Relaxed structures: P6222 CrSi2(10-10) on Fm-3m KCl(110)

1 cell of CrSi2(10-10) on 1 of KCl(110), with [1-210] along [1-10]; the film is strained by +1.2% and −1.1% in the plane and +0.4% along its normal. The learned potential PET-MAD placed the film on the substrate, for up to three pairs of terminations. DFT then relaxed up to 6 Å on each side of the interface, with the rest of the substrate held and the rest of the film rigid, and the same atoms of each slab alone.

The interface (9 Cl, 18 Cr, 9 K and 36 Si atoms), relaxed in r2SCAN+rVV10:
72
Lattice="4.4126 0 0 0 6.2403 0 0 0 56" pbc="T T F"
Cl 0.008 3.118 6.947
K 4.409 6.239 7.001
Cl 2.205 0.002 9.085
K 2.211 3.123 9.076
K 0 0 11.319
Cl 0 3.12 11.319
Cl 2.206 0 13.525
K 2.206 3.12 13.525
K 0 0 15.731
Cl 0 3.12 15.731
Cl 2.206 0 17.938
K 2.206 3.12 17.938
Cl 0.029 3.131 20.125
K 4.37 0.011 20.154
K 2.276 3.148 22.289
Cl 2.1 0.023 22.36
Cl 0.137 3.092 24.411
K 4.16 0.035 24.641
Cr 0.751 3.346 26.636
Si 1.855 5.34 27.105
Si 0.766 1.252 27.723
Si 3.004 3.305 27.658
Cr 4.099 5.394 28.453
Si 2.993 1.224 29.024
Si 0.805 3.306 29.024
Si 1.911 5.384 29.617
Cr 0.81 1.226 30.305
Cr 3.013 3.3 30.289
Si 4.117 5.382 30.907
Si 3.016 1.213 31.546
Si 0.805 3.304 31.557
Cr 1.911 5.373 32.19
Si 0.805 1.214 32.805
Si 3.015 3.296 32.805
Si 4.116 5.374 33.44
Cr 3.014 1.215 34.072
Cr 0.809 3.294 34.071
Si 1.909 5.375 34.701
Si 0.808 1.215 35.339
Si 3.013 3.295 35.338
Cr 4.117 5.375 35.965
Si 3.011 1.214 36.595
Si 0.809 3.296 36.595
Si 1.91 5.374 37.23
Cr 0.807 1.215 37.862
Cr 3.015 3.294 37.861
Si 4.116 5.375 38.491
Si 3.014 1.215 39.129
Si 0.806 3.295 39.128
Cr 1.911 5.375 39.755
Si 0.805 1.214 40.385
Si 3.015 3.296 40.385
Si 4.116 5.374 41.02
Cr 3.014 1.215 41.652
Cr 0.809 3.294 41.651
Si 1.909 5.375 42.281
Si 0.808 1.215 42.918
Si 3.013 3.295 42.918
Cr 4.117 5.375 43.545
Si 3.009 1.207 44.197
Si 0.815 3.298 44.168
Si 1.902 5.374 44.825
Cr 0.817 1.217 45.416
Cr 3.011 3.293 45.392
Si 4.103 5.381 46.13
Si 0.787 3.277 46.666
Si 3.055 1.278 46.761
Cr 1.887 5.348 47.294
Si 0.854 1.22 48.131
Si 2.773 3.33 48.191
Si 4.086 5.386 48.651
Cr 3.037 1.193 49.06

The strained slab of P6222 CrSi2(10-10) alone (18 Cr and 36 Si atoms), relaxed in r2SCAN+rVV10:
54
Lattice="4.4126 0 0 0 6.2403 0 0 0 35.84" pbc="T T F"
Cr 0.767 3.377 6.752
Si 1.854 5.374 7.15
Si 3.003 3.325 7.675
Si 0.723 1.26 7.757
Cr 4.075 5.423 8.501
Si 2.98 1.249 9.09
Si 0.804 3.321 9.075
Si 1.897 5.407 9.67
Cr 3.007 3.324 10.338
Cr 0.8 1.247 10.361
Si 4.106 5.404 10.96
Si 3.007 1.237 11.604
Si 0.798 3.327 11.607
Cr 1.903 5.394 12.244
Si 0.797 1.238 12.86
Si 3.007 3.32 12.859
Si 4.108 5.398 13.494
Cr 3.005 1.239 14.126
Cr 0.8 3.318 14.125
Si 1.901 5.399 14.755
Si 0.8 1.239 15.393
Si 3.004 3.319 15.392
Cr 4.109 5.399 16.019
Si 3.003 1.238 16.649
Si 0.801 3.32 16.649
Si 1.901 5.398 17.284
Cr 0.799 1.239 17.916
Cr 3.007 3.318 17.915
Si 4.107 5.399 18.545
Si 3.006 1.239 19.183
Si 0.798 3.319 19.182
Cr 1.903 5.399 19.809
Si 0.797 1.238 20.44
Si 3.007 3.32 20.439
Si 4.108 5.398 21.074
Cr 3.005 1.239 21.706
Cr 0.8 3.318 21.705
Si 1.901 5.399 22.335
Si 0.8 1.239 22.973
Si 3.004 3.319 22.972
Cr 4.109 5.399 23.599
Si 0.807 3.322 24.222
Si 3.001 1.231 24.251
Si 1.894 5.398 24.879
Cr 3.003 3.317 25.447
Cr 0.808 1.241 25.47
Si 4.095 5.405 26.184
Si 0.778 3.301 26.72
Si 3.047 1.302 26.815
Cr 1.879 5.372 27.348
Si 0.846 1.244 28.186
Si 2.765 3.355 28.245
Si 4.077 5.411 28.706
Cr 3.029 1.218 29.114
